Relaxed structures from a DFT study of interstitial H in amorphous In-Ga-Zn oxide (In:Ga:Zn = 2:1:3)

They can include metastable forms and reference structures, such as a clean host or a free molecule. Learned potentials proposed many of the starting structures, and made any amorphous part.

A periodic cell (Ga12HIn24O90Zn36, charge +1), relaxed in r2SCAN:
163
Lattice="12.5641 0 0 0 12.5641 0 0 0 12.5641" pbc="T T T"
In 9.737 1.496 0.137
Zn 12.251 5.069 0.142
Zn 5.502 7.061 0.221
O 8.565 10.121 0.207
O 2.769 2.01 0.331
O 6.446 5.245 0.262
O 0.858 6.802 0.418
Zn 3.983 9.743 0.358
O 3.692 4.83 0.535
O 10.472 5.654 0.536
O 5.783 2.178 0.815
In 0.278 8.864 0.805
O 3.926 11.833 0.766
O 0.731 0.209 0.852
Zn 2.66 6.361 0.943
Ga 0.924 2.055 0.955
O 3.885 7.885 0.965
O 8.7 3.122 1.161
Zn 1.984 11.455 1.243
O 11.55 2.065 1.276
O 7.014 7.943 1.3
Ga 11.606 12.4 1.529
In 5.244 4.058 1.673
O 11.653 10.459 1.692
Zn 6.375 9.699 1.765
O 6.867 11.658 1.834
O 9.735 0.153 1.879
Zn 8.762 11.075 1.963
Zn 6.626 1.056 2.097
Ga 10.532 6.136 2.299
O 11.365 7.825 2.395
O 1.539 8.763 2.722
O 4.715 9.869 2.742
Zn 4.288 11.855 2.683
O 1.172 2.642 2.848
Zn 11.761 3.264 2.799
O 12.027 5.203 2.889
O 2.426 6.061 2.935
Ga 8.48 3.578 2.959
O 8.973 5.601 2.996
O 5.17 6.332 2.974
In 7.211 6.685 3.056
In 3.752 7.873 3.111
Ga 10.925 9.494 3.126
O 6.763 4.301 3.16
O 2.336 11.748 3.159
In 0.608 6.935 3.308
Zn 2.229 4.195 3.445
O 9.149 9.822 3.389
O 11.887 0.261 3.507
O 7.85 1.734 3.459
O 4.111 3.517 3.511
Zn 9.928 1.15 3.574
O 5.309 0.562 3.711
O 10.128 3.114 3.906
In 1.211 0.804 4.181
Zn 5.303 4.904 4.401
In 1.619 10.078 4.386
Ga 4.54 2.026 4.546
O 11.926 10.005 4.601
In 7.348 0.048 4.65
Zn 4.966 10.157 4.683
O 7.071 7.887 4.788
O 6.831 10.594 4.866
O 3.402 8.905 4.976
Ga 8.352 9.248 5.025
O 9.421 12.515 5.029
O 9.86 7.909 5.149
Zn 11.255 11.823 5.136
O 2.907 1.566 5.331
O 0.281 7.383 5.293
O 1.63 4.851 5.432
O 7.879 5.339 5.723
O 1.347 11.679 5.664
O 5.807 2.56 5.769
Zn 10.882 3.233 5.79
O 0.046 2.295 5.91
O 4.936 5.791 5.981
Ga 9.383 6.373 6.032
Zn 11.486 8.628 5.982
Ga 0.15 5.763 6.1
Zn 1.799 2.997 6.251
In 7.649 3.418 6.309
O 10.915 5.268 6.343
O 4.463 11.098 6.423
Zn 3.19 5.535 6.595
In 6.491 6.953 6.693
Zn 3.006 12.514 6.698
O 7.32 0.157 6.759
O 8.528 10.015 6.763
O 9.441 2.548 6.888
Zn 9.4 0.459 7.035
O 11.327 12.4 7.023
In 6.578 10.765 7.142
In 3.73 9.237 7.22
O 1.644 9.355 7.289
Zn 6.029 1.36 7.393
O 8.516 7.271 7.471
O 2.856 3.863 7.644
O 5.757 8.779 7.622
In 0.334 11.086 7.583
Zn 12.35 1.461 7.717
O 11.476 9.384 7.727
O 0.462 6.234 7.888
O 3.194 7.102 7.918
O 1.543 0.315 7.97
O 4.356 0.797 8.072
Ga 1.434 7.762 8.178
O 7.018 2.826 8.252
In 9.397 9.199 8.444
O 12.143 3.703 8.743
O 6.221 5.965 8.711
In 11.142 5.554 8.843
O 9.286 0.724 9.05
In 3.876 2.546 8.98
Zn 1.39 4.285 8.962
O 9.176 4.821 9.05
In 9.034 2.745 9.261
O 3.83 10.065 9.34
O 6.424 11.261 9.271
O 10.402 7.533 9.445
Zn 6.426 4.184 9.453
In 8.138 6.633 9.468
In 4.199 6.153 9.603
Zn 4.563 12.042 9.552
O 12.134 1.228 9.712
O 0.18 10.9 9.742
Zn 11.836 9.082 9.806
Zn 1.411 0.711 9.886
O 1.186 8.3 9.932
O 9.73 10.735 9.919
Zn 8.144 11.995 9.887
O 2.115 2.579 10.023
O 7.76 8.654 10.027
In 5.745 9.248 10.006
Zn 11.016 12.289 10.044
O 4.613 4.088 10.177
O 2.302 5.458 10.317
In 2.037 10.267 10.461
Zn 11.991 2.956 10.627
O 2.827 12.25 10.731
O 11.906 5.739 10.816
O 4.983 1.191 10.865
O 5.021 7.473 10.915
O 7.396 3.351 10.951
Zn 1.014 6.716 11.002
O 10.078 3.007 11.196
O 8.582 6.544 11.528
Zn 10.552 7.064 11.494
In 2.756 3.752 11.645
O 7.768 0.521 11.712
Ga 6.498 1.905 11.686
O 11.396 8.833 11.8
Zn 10.256 10.466 11.907
H 6.129 4.844 12.001
Ga 3.679 0.637 12.126
Zn 7.987 8.388 12.103
O 5.738 10 12.063
O 10.826 12.329 12.085
O 0.65 3.503 12.247
In 8.771 4.556 12.227
Zn 7.019 11.415 12.377
O 1.955 9.91 12.541

A periodic cell (Ga12HIn24O90Zn36, charge +1), relaxed in HSE06:
163
Lattice="12.5641 0 0 0 12.5641 0 0 0 12.5641" pbc="T T T"
In 9.749 1.498 0.142
Zn 12.264 5.09 0.139
Zn 5.495 7.062 0.222
O 8.573 10.113 0.207
O 2.755 1.998 0.312
O 6.418 5.247 0.267
Zn 3.969 9.734 0.339
O 0.874 6.815 0.42
O 10.47 5.647 0.533
O 3.665 4.788 0.571
O 5.796 2.17 0.82
In 0.281 8.865 0.8
O 3.914 11.832 0.756
O 0.72 0.215 0.857
Ga 0.917 2.058 0.953
Zn 2.671 6.353 0.966
O 3.885 7.885 0.98
O 8.707 3.124 1.15
Zn 1.977 11.462 1.223
O 11.548 2.067 1.276
O 7.009 7.941 1.302
Ga 11.607 12.4 1.541
In 5.253 4.033 1.66
O 11.664 10.456 1.694
Zn 6.355 9.696 1.756
O 6.875 11.644 1.829
O 9.744 0.148 1.874
Zn 8.769 11.066 1.965
Zn 6.627 1.037 2.102
Ga 10.529 6.132 2.291
O 11.364 7.82 2.396
O 1.527 8.762 2.722
Zn 4.282 11.852 2.67
O 1.177 2.636 2.845
Zn 11.761 3.264 2.802
O 4.714 9.872 2.758
Ga 8.472 3.582 2.945
O 12.031 5.208 2.866
O 8.963 5.612 2.978
O 2.422 6.074 2.95
O 5.174 6.377 3.011
O 6.757 4.312 3.138
In 7.211 6.696 3.054
In 3.744 7.89 3.115
Ga 10.935 9.489 3.124
O 2.33 11.744 3.146
In 0.602 6.935 3.305
Zn 2.241 4.195 3.432
O 9.166 9.824 3.402
O 11.898 0.27 3.509
O 7.843 1.728 3.457
O 4.123 3.516 3.512
Zn 9.912 1.155 3.567
O 5.304 0.556 3.711
O 10.118 3.12 3.894
In 1.227 0.787 4.156
Zn 5.292 4.929 4.383
In 1.621 10.084 4.369
Ga 4.548 2.025 4.545
O 11.934 10.005 4.594
In 7.347 0.057 4.67
Zn 4.98 10.149 4.696
O 7.089 7.88 4.795
O 6.842 10.603 4.877
O 3.39 8.918 4.971
Ga 8.36 9.244 5.032
O 9.417 12.527 5.027
Zn 11.254 11.827 5.125
O 9.858 7.911 5.171
O 2.903 1.568 5.311
O 0.274 7.373 5.28
O 1.627 4.859 5.438
O 1.348 11.673 5.646
O 7.887 5.333 5.731
O 5.83 2.529 5.762
Zn 10.858 3.253 5.793
O 0.022 2.316 5.936
O 4.962 5.75 6.012
Ga 9.38 6.374 6.043
Zn 11.494 8.629 5.974
Ga 0.15 5.768 6.109
Zn 1.785 3.002 6.23
In 7.629 3.434 6.328
O 10.917 5.279 6.341
O 4.467 11.092 6.436
Zn 3.199 5.527 6.603
In 6.493 6.95 6.697
Zn 3.009 12.515 6.687
O 7.316 0.137 6.766
O 8.516 9.993 6.778
O 9.416 2.561 6.883
Zn 9.404 0.471 7.03
O 11.329 12.371 7.018
In 6.581 10.751 7.144
In 3.731 9.245 7.227
O 1.658 9.353 7.304
Zn 6.042 1.354 7.402
O 8.506 7.259 7.48
O 2.836 3.855 7.641
O 5.745 8.773 7.602
In 0.337 11.071 7.576
Zn 12.353 1.422 7.695
O 11.479 9.379 7.727
O 0.452 6.256 7.888
O 3.199 7.094 7.93
O 1.546 0.288 7.957
O 4.359 0.821 8.081
Ga 1.447 7.761 8.186
O 7.015 2.836 8.257
In 9.404 9.194 8.444
O 6.229 5.97 8.732
O 12.145 3.744 8.78
In 11.145 5.569 8.867
O 9.281 0.744 9.044
In 3.857 2.56 8.969
Zn 1.395 4.298 8.974
O 9.188 4.823 9.074
In 9.028 2.755 9.256
O 3.836 10.059 9.349
O 6.426 11.249 9.265
O 10.392 7.539 9.442
Zn 6.42 4.183 9.469
In 8.142 6.634 9.472
Zn 4.571 12.049 9.549
In 4.206 6.156 9.609
O 12.138 1.23 9.687
O 0.197 10.9 9.728
Zn 11.844 9.088 9.807
Zn 1.416 0.711 9.865
O 1.194 8.309 9.931
O 9.731 10.733 9.904
Zn 8.149 12.003 9.876
O 2.12 2.58 10.028
O 7.747 8.643 10.031
In 5.744 9.248 10.012
Zn 11.014 12.301 10.041
O 4.599 4.088 10.156
O 2.318 5.461 10.334
In 2.04 10.27 10.449
Zn 11.985 2.948 10.62
O 2.825 12.245 10.722
O 11.914 5.775 10.825
O 4.991 1.179 10.88
O 5.005 7.484 10.913
O 7.386 3.355 10.968
Zn 1.031 6.729 11.005
O 10.068 2.994 11.193
O 8.583 6.53 11.526
Zn 10.55 7.073 11.497
In 2.745 3.747 11.649
O 7.767 0.513 11.706
Ga 6.504 1.895 11.69
O 11.402 8.84 11.803
Zn 10.252 10.472 11.897
H 6.142 4.838 12.002
Ga 3.674 0.632 12.114
Zn 7.979 8.383 12.105
O 5.734 9.994 12.065
O 10.818 12.338 12.076
O 0.645 3.504 12.249
In 8.794 4.545 12.213
Zn 7.028 11.405 12.385
O 1.948 9.909 12.524

A periodic cell (Ga12In24O90Zn36), relaxed in r2SCAN:
162
Lattice="12.5641 0 0 0 12.5641 0 0 0 12.5641" pbc="T T T"
In 9.723 1.542 0.11
Zn 12.148 5.036 0.108
O 8.554 10.18 0.12
Zn 5.528 6.967 0.176
O 2.764 2.028 0.304
O 3.778 4.883 0.442
O 0.841 6.792 0.403
Zn 4.057 9.724 0.374
O 10.376 5.671 0.511
O 6.667 5.461 0.744
O 0.739 0.213 0.815
O 5.775 2.202 0.814
In 0.268 8.858 0.764
O 3.92 11.857 0.758
Ga 0.922 2.067 0.923
Zn 2.663 6.357 0.888
O 3.923 7.86 0.946
O 11.556 2.066 1.243
O 8.697 3.123 1.193
Zn 1.979 11.438 1.2
O 6.991 8.117 1.318
Ga 11.603 12.411 1.471
In 5.303 4.116 1.652
O 11.648 10.462 1.654
O 9.742 0.171 1.839
O 6.883 11.68 1.848
Zn 8.798 11.086 1.867
Zn 6.616 1.09 2.094
Zn 6.447 9.762 2.063
Ga 10.491 6.13 2.28
O 11.338 7.82 2.359
O 1.52 8.749 2.687
O 4.642 9.901 2.721
Zn 4.241 11.904 2.67
O 1.163 2.637 2.824
Zn 11.75 3.25 2.78
O 12.001 5.189 2.813
In 7.154 6.589 2.83
O 2.397 6.039 2.872
Ga 8.476 3.554 3.003
O 8.968 5.577 3.041
O 5.113 6.297 3.041
In 3.733 7.852 3.084
Ga 10.909 9.493 3.083
O 2.298 11.742 3.128
In 0.584 6.913 3.246
O 6.754 4.207 3.28
O 9.133 9.837 3.333
Zn 2.241 4.183 3.409
O 11.878 0.249 3.476
O 7.863 1.686 3.457
O 4.104 3.509 3.484
Zn 9.931 1.125 3.557
O 5.294 0.567 3.703
O 10.138 3.084 3.903
In 1.195 0.797 4.149
In 1.585 10.063 4.348
Zn 5.307 4.877 4.436
Ga 4.534 2.036 4.538
O 11.907 9.996 4.564
In 7.359 12.549 4.596
O 7.086 7.806 4.675
Zn 4.88 10.188 4.661
O 6.785 10.54 4.756
O 3.359 8.886 4.949
Ga 8.328 9.181 4.946
O 9.424 12.492 5.018
O 9.861 7.893 5.099
Zn 11.252 11.809 5.12
O 0.26 7.372 5.234
O 2.886 1.558 5.303
O 1.606 4.851 5.398
O 1.326 11.663 5.637
O 5.751 2.56 5.815
Zn 10.846 3.226 5.789
O 7.859 5.312 5.758
O 0.016 2.285 5.891
Zn 11.474 8.615 5.944
O 4.913 5.759 6.013
Ga 9.36 6.359 5.977
Ga 0.127 5.763 6.065
Zn 1.766 2.994 6.207
O 10.898 5.258 6.296
In 7.597 3.412 6.362
O 4.435 11.09 6.388
Zn 3.155 5.526 6.58
In 6.491 6.943 6.623
O 7.296 0.128 6.7
O 8.492 9.986 6.675
Zn 2.989 12.512 6.671
O 9.404 2.538 6.878
Zn 9.38 0.468 7.017
O 11.311 12.389 7.011
In 6.559 10.738 7.085
In 3.696 9.216 7.183
O 1.609 9.332 7.26
Zn 6.032 1.319 7.403
O 8.51 7.281 7.422
O 5.728 8.762 7.55
O 2.804 3.848 7.61
In 0.32 11.073 7.567
Zn 12.341 1.447 7.688
O 11.449 9.382 7.684
O 1.532 0.302 7.944
O 0.421 6.241 7.854
O 3.166 7.093 7.903
O 4.338 0.774 8.053
Ga 1.41 7.749 8.171
O 6.978 2.799 8.305
In 9.369 9.204 8.385
O 12.124 3.709 8.73
O 6.213 5.956 8.686
In 11.111 5.552 8.83
In 3.852 2.538 8.922
O 9.249 0.731 9.032
Zn 1.37 4.271 8.954
O 9.142 4.83 8.988
O 6.406 11.273 9.194
In 9.008 2.76 9.306
O 3.798 10.048 9.279
In 8.115 6.648 9.428
O 10.38 7.542 9.414
Zn 6.411 4.201 9.509
Zn 4.559 12.031 9.546
In 4.196 6.148 9.581
O 12.137 1.216 9.673
O 0.18 10.88 9.72
Zn 11.81 9.073 9.776
Zn 1.41 0.696 9.862
O 1.162 8.286 9.922
O 7.737 8.686 9.94
In 5.719 9.246 9.942
O 9.72 10.745 9.858
Zn 8.109 11.995 9.877
O 2.107 2.568 10.007
Zn 10.971 12.318 10
O 4.566 4.077 10.107
O 2.282 5.462 10.288
In 2.037 10.246 10.449
Zn 11.971 2.937 10.604
O 2.824 12.237 10.713
O 11.864 5.754 10.805
O 4.97 1.203 10.852
O 5.032 7.465 10.893
O 7.384 3.388 10.998
Zn 0.983 6.697 10.994
O 10.083 2.987 11.166
O 8.511 6.627 11.497
Zn 10.491 7.067 11.475
In 2.775 3.763 11.615
O 7.732 0.524 11.7
Ga 6.477 1.922 11.684
O 11.372 8.832 11.772
Zn 10.255 10.48 11.84
O 5.655 10.1 11.898
O 10.817 12.346 12.049
Ga 3.668 0.643 12.105
Zn 7.911 8.453 12.086
O 0.65 3.526 12.227
In 8.479 4.694 12.399
Zn 6.947 11.416 12.386
O 1.97 9.887 12.526

A periodic cell (Ga12HIn24O90Zn36, charge -1), relaxed in r2SCAN:
163
Lattice="12.5641 0 0 0 12.5641 0 0 0 12.5641" pbc="T T T"
In 9.718 1.544 0.135
Zn 5.515 7.021 0.133
O 8.562 10.181 0.115
O 2.788 1.994 0.245
Zn 4.003 9.774 0.29
O 3.698 4.803 0.425
O 0.914 6.898 0.451
O 10.309 5.529 0.581
O 6.523 5.451 0.668
In 0.304 8.868 0.704
O 0.666 0.291 0.829
Ga 0.929 2.125 0.847
O 5.768 2.169 0.829
Zn 2.703 6.361 0.848
O 3.908 11.85 0.8
O 3.929 7.92 0.904
O 11.546 2.488 1.097
Zn 1.962 11.531 1.17
O 8.625 3.078 1.328
O 7.01 8.06 1.257
Ga 11.595 12.255 1.414
In 5.239 4.083 1.635
O 11.662 10.394 1.625
O 6.742 11.548 1.645
O 9.817 0.206 1.848
Zn 6.33 9.689 1.867
Zn 8.68 11.177 1.872
Zn 6.467 0.923 2.056
Ga 10.51 6.073 2.321
O 11.299 7.792 2.31
O 1.555 8.787 2.667
Zn 4.223 11.897 2.733
H 7.877 0.732 2.838
O 1.197 2.656 2.763
Zn 11.853 3.347 2.819
O 2.413 6.064 2.837
O 4.641 9.912 2.758
In 7.126 6.618 2.865
O 5.082 6.405 3.042
Ga 10.861 9.441 3.045
O 11.967 5.256 3.095
O 8.955 5.594 3.104
In 3.694 7.916 3.057
O 2.281 11.762 3.107
Ga 8.439 3.604 3.176
O 6.692 4.363 3.178
In 0.598 6.953 3.165
O 9.118 9.901 3.298
O 11.929 0.214 3.407
Zn 2.249 4.22 3.366
O 4.098 3.532 3.527
Zn 10.143 1.169 3.566
O 5.263 0.653 3.73
O 10.254 3.082 3.877
In 1.204 0.8 4.133
In 1.583 10.062 4.329
Zn 5.276 4.952 4.409
O 7.804 2.373 4.508
O 11.884 9.978 4.499
In 7.446 0.209 4.601
Ga 4.516 2.092 4.653
O 7.068 7.882 4.682
Zn 4.983 10.157 4.667
O 6.845 10.686 4.787
Ga 8.316 9.26 4.921
O 9.513 0.023 4.994
O 3.366 8.919 4.965
O 9.837 7.916 5.056
Zn 11.275 11.76 5.094
O 0.302 7.435 5.182
O 2.838 1.549 5.316
O 1.582 4.895 5.322
O 1.292 11.628 5.613
O 0.024 2.24 5.82
Zn 10.846 3.238 5.796
O 7.847 5.32 5.81
Ga 9.349 6.376 5.948
Zn 11.464 8.61 5.896
Ga 0.107 5.823 5.987
O 4.902 5.859 5.978
O 5.445 2.674 6.125
Zn 1.725 3.054 6.117
In 7.613 3.337 6.319
O 10.898 5.296 6.28
O 4.47 11.087 6.376
Zn 3.128 5.621 6.476
In 6.524 6.946 6.639
Zn 3.032 12.47 6.644
O 7.38 0.188 6.717
O 8.535 10.007 6.672
Zn 9.458 0.522 7.02
O 9.531 2.584 7.03
In 6.607 10.789 7.047
O 11.336 12.317 6.987
In 3.718 9.213 7.165
O 1.638 9.3 7.346
O 8.551 7.295 7.435
Zn 6.092 1.298 7.487
O 2.761 3.956 7.489
O 5.766 8.784 7.548
Zn 12.415 1.343 7.581
In 0.323 10.994 7.567
O 11.458 9.322 7.653
O 0.44 6.229 7.808
O 1.582 0.181 7.901
O 3.194 7.092 7.901
O 4.368 0.742 8.082
Ga 1.441 7.705 8.242
O 7.084 2.775 8.335
In 9.403 9.179 8.367
In 3.909 2.647 8.61
O 12.163 3.688 8.639
O 6.264 5.941 8.695
In 11.144 5.537 8.814
Zn 1.388 4.316 8.884
O 9.186 4.832 9.041
O 9.343 0.711 9.069
O 6.46 11.273 9.167
In 9.124 2.759 9.263
O 3.818 10.04 9.253
In 8.168 6.634 9.449
O 10.416 7.506 9.436
Zn 6.496 4.175 9.524
In 4.226 6.122 9.545
O 12.244 1.084 9.555
Zn 4.606 12.028 9.579
O 0.163 10.778 9.724
Zn 1.564 0.686 9.773
O 2.222 2.542 9.816
Zn 11.827 8.968 9.805
O 9.74 10.713 9.849
Zn 8.161 11.988 9.833
In 5.744 9.22 9.876
O 4.608 4.034 9.998
O 1.159 8.17 10.004
O 7.767 8.667 9.953
Zn 11.031 12.257 9.997
O 2.295 5.441 10.252
Zn 12.134 2.779 10.403
In 2.049 10.198 10.399
O 2.859 12.192 10.727
O 11.796 5.603 10.848
O 5.024 7.463 10.847
O 5.088 1.071 10.912
O 7.442 3.377 11.059
Zn 0.915 6.51 11.121
O 10.251 2.925 11.162
In 2.827 3.691 11.49
O 8.539 6.598 11.534
Zn 10.532 6.959 11.557
O 7.832 0.534 11.721
Ga 6.537 1.893 11.714
O 11.336 8.773 11.787
O 5.609 10.113 11.807
Zn 10.248 10.433 11.811
O 0.715 3.413 11.995
Ga 3.729 0.608 12.103
Zn 7.983 8.437 12.062
O 10.838 12.314 12.061
Zn 6.965 11.386 12.243
Zn 11.524 4.226 12.399
In 8.339 4.709 12.546
O 1.952 9.975 12.497

A periodic cell (Ga12HIn24O90Zn36, charge -1), relaxed in HSE06:
163
Lattice="12.5641 0 0 0 12.5641 0 0 0 12.5641" pbc="T T T"
In 9.723 1.551 0.13
O 8.566 10.172 0.122
O 2.773 1.983 0.233
Zn 5.509 7.031 0.15
Zn 3.992 9.769 0.271
O 0.93 6.924 0.449
O 3.665 4.778 0.468
O 6.495 5.434 0.637
O 10.284 5.527 0.57
In 0.304 8.874 0.699
O 0.651 0.296 0.829
Ga 0.916 2.126 0.848
O 5.789 2.168 0.835
O 3.896 11.849 0.783
Zn 2.706 6.368 0.881
O 3.928 7.928 0.925
O 11.537 2.485 1.093
Zn 1.952 11.54 1.155
O 8.628 3.087 1.31
O 7.011 8.047 1.274
Ga 11.587 12.258 1.412
In 5.248 4.072 1.623
O 11.666 10.397 1.625
O 6.744 11.533 1.647
O 9.818 0.213 1.841
Zn 6.327 9.677 1.886
Zn 8.684 11.175 1.879
Zn 6.457 0.906 2.067
Ga 10.508 6.076 2.301
O 11.294 7.795 2.315
O 1.544 8.791 2.674
Zn 4.208 11.885 2.716
O 1.194 2.657 2.757
Zn 11.852 3.355 2.809
O 4.646 9.912 2.782
H 7.885 0.674 2.858
O 2.405 6.087 2.864
In 7.126 6.626 2.891
O 11.976 5.267 3.047
Ga 10.866 9.445 3.042
O 8.95 5.602 3.075
O 5.088 6.439 3.059
In 3.689 7.928 3.071
O 2.268 11.766 3.097
Ga 8.443 3.617 3.154
O 6.693 4.38 3.16
In 0.588 6.965 3.172
O 9.127 9.902 3.313
O 11.929 0.226 3.41
Zn 2.254 4.228 3.355
O 4.1 3.536 3.509
Zn 10.133 1.176 3.568
O 5.248 0.643 3.711
O 10.259 3.091 3.87
In 1.204 0.798 4.12
In 1.585 10.074 4.314
Zn 5.264 4.961 4.394
O 7.823 2.372 4.474
O 11.89 9.976 4.494
In 7.457 0.199 4.611
Ga 4.516 2.089 4.622
O 7.083 7.876 4.698
Zn 4.993 10.15 4.686
O 6.853 10.683 4.807
Ga 8.325 9.254 4.939
O 9.517 0.029 5.002
O 3.354 8.932 4.966
O 9.835 7.916 5.083
Zn 11.283 11.765 5.088
O 0.296 7.42 5.181
O 2.839 1.546 5.289
O 1.591 4.89 5.347
O 1.29 11.624 5.6
O 0.03 2.241 5.832
Zn 10.855 3.251 5.793
O 7.862 5.319 5.818
Zn 11.473 8.612 5.892
Ga 0.122 5.823 6.007
O 4.916 5.854 5.982
Ga 9.356 6.376 5.971
O 5.479 2.671 6.058
Zn 1.738 3.047 6.115
In 7.629 3.336 6.28
O 10.911 5.303 6.277
O 4.471 11.082 6.394
Zn 3.154 5.594 6.509
In 6.528 6.94 6.647
Zn 3.033 12.473 6.631
O 7.362 0.182 6.71
O 8.524 9.994 6.694
Zn 9.463 0.529 7.015
O 9.529 2.589 7.015
O 11.342 12.29 6.987
In 6.608 10.785 7.054
In 3.72 9.213 7.171
Zn 6.08 1.332 7.444
O 8.544 7.288 7.447
O 1.653 9.293 7.362
O 2.773 3.921 7.51
O 5.757 8.78 7.538
Zn 12.426 1.303 7.559
In 0.33 10.977 7.565
O 11.46 9.319 7.657
O 0.443 6.24 7.82
O 1.59 0.159 7.895
O 3.204 7.079 7.924
O 4.373 0.771 8.083
O 7.093 2.798 8.297
Ga 1.459 7.7 8.253
In 9.407 9.174 8.372
In 3.884 2.631 8.679
O 12.173 3.722 8.66
O 6.267 5.947 8.715
In 11.151 5.546 8.841
Zn 1.4 4.331 8.891
O 9.333 0.73 9.058
O 9.202 4.839 9.057
In 9.12 2.772 9.242
O 6.457 11.264 9.164
O 3.822 10.025 9.263
O 10.415 7.511 9.433
O 12.243 1.08 9.535
Zn 6.488 4.164 9.511
In 8.169 6.633 9.451
In 4.235 6.121 9.567
Zn 4.612 12.029 9.564
O 0.186 10.778 9.712
Zn 1.555 0.672 9.763
Zn 11.835 8.973 9.806
O 9.737 10.716 9.84
Zn 8.159 12 9.824
O 2.204 2.54 9.854
O 7.759 8.66 9.947
In 5.745 9.214 9.878
O 4.603 4.037 10.008
O 1.164 8.175 10.004
Zn 11.013 12.275 9.993
O 2.308 5.442 10.272
Zn 12.137 2.771 10.389
In 2.053 10.196 10.39
O 2.865 12.186 10.712
O 5.084 1.082 10.917
O 11.798 5.621 10.86
O 5.022 7.467 10.852
O 10.254 2.905 11.144
O 7.439 3.373 11.054
Zn 0.919 6.52 11.127
In 2.799 3.7 11.518
O 8.53 6.599 11.528
Zn 10.524 6.965 11.556
O 7.822 0.525 11.714
Ga 6.541 1.892 11.717
O 11.341 8.781 11.788
O 5.614 10.097 11.806
Zn 10.24 10.437 11.803
O 0.701 3.412 12.005
Ga 3.719 0.607 12.087
Zn 7.969 8.435 12.066
O 10.827 12.321 12.057
Zn 6.967 11.372 12.256
Zn 11.498 4.22 12.384
In 8.315 4.718 12.541
O 1.944 9.978 12.482

A periodic cell (Ga12HIn24O90Zn36, charge +1), relaxed in r2SCAN:
163
Lattice="12.5641 0 0 0 12.5641 0 0 0 12.5641" pbc="T T T"
In 9.728 1.552 0.102
Zn 5.642 7.226 0.212
O 8.578 10.226 0.15
O 2.765 2.081 0.288
O 3.767 4.898 0.347
O 0.889 6.923 0.42
Zn 4.044 9.815 0.423
O 10.313 5.597 0.528
O 6.405 5.436 0.588
In 0.292 8.9 0.733
O 5.757 2.232 0.828
O 3.938 11.926 0.767
O 0.655 0.324 0.856
Ga 0.878 2.158 0.902
Zn 2.667 6.505 0.856
O 3.971 7.921 0.98
O 11.505 2.509 1.146
O 8.633 3.137 1.166
Zn 1.972 11.577 1.156
O 7.061 8.112 1.38
Ga 11.591 12.301 1.478
O 11.64 10.427 1.661
O 9.792 0.234 1.828
In 5.32 4.094 1.773
Zn 8.816 11.145 1.896
O 6.909 11.707 1.851
Zn 6.615 1.098 2.088
Zn 6.473 9.791 2.054
Ga 10.531 6.105 2.275
O 11.334 7.81 2.319
O 1.569 8.765 2.683
O 4.67 9.935 2.726
Zn 4.237 11.929 2.693
O 1.16 2.677 2.81
O 2.429 6.035 2.805
Zn 11.786 3.336 2.885
O 8.938 5.586 2.947
Ga 8.495 3.555 3.001
In 7.175 6.666 2.988
O 11.948 5.255 3.098
O 5.141 6.295 3.076
In 3.756 7.864 3.114
Ga 10.883 9.436 3.089
O 2.291 11.789 3.093
In 0.611 6.941 3.193
O 6.782 4.232 3.313
O 9.126 9.864 3.336
O 11.877 0.275 3.435
O 7.88 1.697 3.429
Zn 2.227 4.215 3.44
O 4.108 3.534 3.506
Zn 9.959 1.16 3.574
O 5.31 0.592 3.713
O 10.131 3.107 3.936
In 1.191 0.817 4.143
In 1.597 10.082 4.309
Zn 5.353 4.875 4.506
O 11.904 9.994 4.532
In 7.371 0.031 4.614
Ga 4.551 2.049 4.561
O 7.078 7.878 4.747
Zn 4.918 10.192 4.672
O 6.81 10.585 4.783
O 3.385 8.908 4.96
Ga 8.344 9.247 4.979
O 9.437 12.514 5.009
O 9.863 7.926 5.089
Zn 11.253 11.792 5.081
O 0.308 7.412 5.204
O 2.9 1.566 5.299
O 1.63 4.874 5.382
O 1.32 11.653 5.601
O 7.875 5.36 5.745
O 0.056 2.278 5.82
O 5.787 2.608 5.81
Zn 10.871 3.251 5.826
Zn 11.506 8.62 5.928
Ga 0.136 5.804 6.016
O 4.948 5.801 6.047
Ga 9.382 6.4 5.997
Zn 1.795 3.017 6.192
O 10.911 5.296 6.316
In 7.629 3.474 6.414
O 4.459 11.096 6.398
Zn 3.168 5.581 6.548
Zn 3.023 12.495 6.637
O 7.327 0.152 6.721
In 6.511 6.983 6.686
O 8.511 10.021 6.71
O 9.422 2.556 6.9
Zn 9.409 0.479 7.024
O 11.321 12.344 6.972
In 6.573 10.766 7.112
In 3.706 9.228 7.194
O 1.629 9.313 7.325
Zn 6.063 1.348 7.399
O 8.537 7.304 7.446
Zn 12.407 1.365 7.571
O 2.877 3.885 7.56
O 5.741 8.793 7.59
In 0.323 11.022 7.564
O 11.46 9.342 7.687
O 0.46 6.221 7.832
O 1.573 0.211 7.895
O 3.189 7.103 7.913
O 4.364 0.8 8.04
Ga 1.429 7.727 8.236
O 6.965 2.837 8.331
In 9.4 9.213 8.402
O 12.17 3.691 8.59
O 6.241 5.988 8.732
Zn 1.397 4.339 8.827
In 11.125 5.53 8.8
In 3.935 2.597 8.877
O 9.265 0.756 9.049
O 9.143 4.83 8.972
O 6.405 11.296 9.227
In 9.032 2.778 9.329
O 3.814 10.05 9.3
O 10.392 7.513 9.444
O 12.197 1.097 9.533
In 8.167 6.668 9.462
Zn 4.555 12.055 9.533
Zn 6.442 4.241 9.56
In 4.198 6.185 9.576
O 0.191 10.817 9.729
Zn 1.49 0.641 9.784
Zn 11.838 9.004 9.805
O 2.127 2.53 9.854
O 9.711 10.765 9.865
Zn 8.114 12.022 9.874
O 1.157 8.194 9.999
O 7.756 8.709 9.957
In 5.732 9.264 9.969
Zn 10.993 12.287 9.992
O 4.576 4.118 10.158
O 2.261 5.457 10.262
Zn 12.123 2.804 10.363
In 2.051 10.209 10.45
O 2.864 12.236 10.729
O 4.999 1.261 10.849
O 11.769 5.597 10.816
O 5.01 7.488 10.919
O 7.455 3.408 11.017
O 10.262 2.936 11.135
Zn 0.859 6.54 11.092
In 2.674 3.71 11.49
O 8.495 6.67 11.549
Zn 10.537 6.995 11.543
O 7.753 0.563 11.727
Ga 6.499 1.962 11.705
O 11.343 8.813 11.783
Zn 10.265 10.475 11.821
O 0.649 3.432 12.039
O 5.707 10.061 11.973
Ga 3.7 0.7 12.095
Zn 7.991 8.517 12.075
O 10.842 12.348 12.056
Zn 11.462 4.232 12.393
H 4.512 5.196 12.354
Zn 6.967 11.442 12.388
In 8.303 4.801 12.516
O 1.982 9.985 12.545
